Relaxed structures: Pm-3m HoRh(110) on P63/mmc Ru(10-11)

5 cells of HoRh(110) on 6 of Ru(10-11), with [1-1-2] along [1-210]; the film is strained by −0.1% and −2.0% in the plane and +1.3% along its normal. The learned potential PET-MAD placed the film on the substrate, for up to three pairs of terminations. DFT then relaxed up to 6 Å on each side of the interface, with the rest of the substrate held and the rest of the film rigid, and the same atoms of each slab alone.

The interface (25 Ho, 25 Rh and 72 Ru atoms), relaxed in r2SCAN+rVV10:
122
Lattice="-8.0975 0 0 -2.6992 -9.7305 0 0 0 35.84" pbc="T T F"
Ru -8.099 -5.038 6.642
Ru -5.4 -5.038 6.642
Ru -2.7 -5.038 6.642
Ru -6.749 -0.173 6.642
Ru -4.05 -0.173 6.642
Ru -1.351 -0.173 6.642
Ru -9.447 -7.259 6.926
Ru -6.748 -7.259 6.926
Ru -4.049 -7.259 6.926
Ru -8.098 -2.393 6.926
Ru -5.398 -2.393 6.926
Ru -2.699 -2.393 6.926
Ru -8.1 -8.813 8.598
Ru -5.4 -8.813 8.598
Ru -2.701 -8.813 8.598
Ru -6.75 -3.947 8.598
Ru -4.051 -3.947 8.598
Ru -1.352 -3.947 8.598
Ru -8.098 -6.187 8.902
Ru -5.399 -6.187 8.902
Ru -2.7 -6.187 8.902
Ru -6.748 -1.321 8.902
Ru -4.049 -1.321 8.902
Ru -1.35 -1.321 8.902
Ru -9.448 -7.674 10.652
Ru -6.749 -7.674 10.652
Ru -4.049 -7.674 10.652
Ru -8.098 -2.808 10.652
Ru -5.399 -2.808 10.652
Ru -2.7 -2.808 10.652
Ru -9.448 -5.054 10.989
Ru -6.748 -5.054 10.989
Ru -4.049 -5.054 10.989
Ru -8.098 -0.189 10.989
Ru -5.399 -0.189 10.989
Ru -2.7 -0.189 10.989
Ru -5.4 -6.555 12.689
Ru -8.094 -6.55 12.691
Ru -2.703 -6.544 12.692
Ru -6.743 -1.676 12.7
Ru -4.048 -1.677 12.692
Ru -1.348 -1.679 12.686
Ru -9.457 -8.81 13.02
Ru -6.751 -8.809 13.026
Ru -4.056 -8.799 13.024
Ru -8.092 -3.943 13.018
Ru -5.395 -3.937 13.026
Ru -2.698 -3.927 13.015
Ru -9.438 -5.401 14.725
Ru -6.744 -5.405 14.743
Ru -4.055 -5.395 14.758
Ru -2.694 -0.552 14.786
Ru -8.094 -0.527 14.753
Ru -5.418 -0.528 14.753
Ru -8.125 -7.671 15.088
Ru -5.414 -7.667 15.094
Ru -2.724 -7.664 15.084
Ru -6.726 -2.817 15.113
Ru -4.053 -2.796 15.1
Ru -1.31 -2.79 15.053
Ru -2.669 -4.28 16.694
Ru -9.463 -9.17 16.805
Ru -6.779 -9.19 16.761
Ru -4.056 -9.167 16.795
Ru -8.094 -4.338 16.793
Ru -5.402 -4.343 16.813
Ru -9.524 -6.552 17.005
Ru -6.774 -6.55 17.023
Ru -8.074 -1.737 17.02
Ru -4.118 -6.564 17.092
Ru -2.65 -1.709 17.097
Ru -5.365 -1.647 17.084
Rh -0.992 -3.405 19.101
Rh -8.517 -9.56 19.232
Ho -5.819 -8.438 19.211
Rh -2.93 -7.668 19.176
Ho -3.376 -4.62 19.276
Ho -6.277 -2.835 19.291
Ho -8.536 -6.466 19.402
Rh -5.923 -5.577 19.368
Rh -3.53 -1.65 19.428
Ho -0.58 -0.632 19.402
Ho -9.986 -8.473 21.719
Rh -7.271 -7.507 21.739
Ho -4.591 -6.561 21.701
Rh -1.936 -5.565 21.723
Rh -4.684 -3.633 21.741
Ho -1.986 -2.653 21.705
Ho -4.669 -0.701 21.69
Rh -4.629 -9.448 21.764
Ho -7.356 -4.58 21.775
Rh -7.375 -1.675 21.779
Rh -8.686 -9.459 24.121
Ho -5.987 -8.486 24.121
Rh -3.287 -7.513 24.121
Ho -8.686 -6.54 24.121
Rh -5.987 -5.566 24.121
Ho -3.287 -4.593 24.121
Rh -8.686 -3.62 24.121
Ho -5.987 -2.647 24.121
Rh -3.287 -1.674 24.121
Ho -0.588 -0.701 24.121
Rh -4.639 -9.459 26.646
Ho -10.037 -8.486 26.559
Rh -7.338 -7.513 26.646
Ho -4.638 -6.54 26.559
Rh -1.94 -5.566 26.646
Ho -7.338 -4.594 26.559
Rh -4.639 -3.62 26.646
Ho -1.939 -2.648 26.559
Rh -7.338 -1.674 26.646
Ho -4.638 -0.702 26.559
Rh -8.69 -9.462 28.808
Rh -3.292 -7.516 28.808
Rh -5.991 -5.57 28.808
Rh -8.69 -3.624 28.808
Rh -3.292 -1.678 28.808
Ho -5.988 -8.482 29.082
Ho -8.687 -6.535 29.082
Ho -3.289 -4.589 29.082
Ho -5.988 -2.643 29.082
Ho -0.59 -0.697 29.082

The strained slab of Pm-3m HoRh(110) alone (25 Ho and 25 Rh atoms), relaxed in r2SCAN+rVV10:
50
Lattice="-8.0975 0 0 -2.6992 -9.7305 0 0 0 23.04" pbc="T T F"
Ho -5.973 -8.509 6.647
Ho -8.672 -6.563 6.647
Ho -3.273 -4.616 6.647
Ho -5.973 -2.67 6.647
Ho -0.574 -0.724 6.647
Rh -8.673 -9.484 6.914
Rh -3.274 -7.538 6.914
Rh -5.974 -5.592 6.914
Rh -8.673 -3.646 6.914
Rh -3.274 -1.7 6.914
Rh -4.623 -9.483 9.069
Ho -10.021 -8.51 9.116
Rh -7.322 -7.537 9.069
Ho -4.622 -6.563 9.116
Rh -1.923 -5.59 9.069
Ho -7.322 -4.617 9.116
Rh -4.623 -3.644 9.069
Ho -1.923 -2.671 9.116
Rh -7.322 -1.698 9.069
Ho -4.622 -0.725 9.116
Rh -8.671 -9.483 11.518
Ho -5.972 -8.51 11.518
Rh -3.273 -7.537 11.518
Ho -8.671 -6.564 11.518
Rh -5.972 -5.591 11.518
Ho -3.273 -4.618 11.518
Rh -8.671 -3.645 11.518
Ho -5.972 -2.672 11.518
Rh -3.273 -1.699 11.518
Ho -0.574 -0.726 11.518
Rh -4.624 -9.483 14.044
Ho -10.022 -8.511 13.956
Rh -7.323 -7.537 14.044
Ho -4.624 -6.564 13.956
Rh -1.925 -5.591 14.044
Ho -7.323 -4.618 13.956
Rh -4.624 -3.645 14.044
Ho -1.925 -2.672 13.956
Rh -7.323 -1.699 14.044
Ho -4.624 -0.726 13.956
Rh -8.676 -9.487 16.206
Rh -3.277 -7.54 16.206
Rh -5.976 -5.594 16.206
Rh -8.676 -3.648 16.206
Rh -3.277 -1.702 16.206
Ho -5.973 -8.506 16.48
Ho -8.672 -6.56 16.48
Ho -3.274 -4.614 16.48
Ho -5.973 -2.668 16.48
Ho -0.575 -0.722 16.48
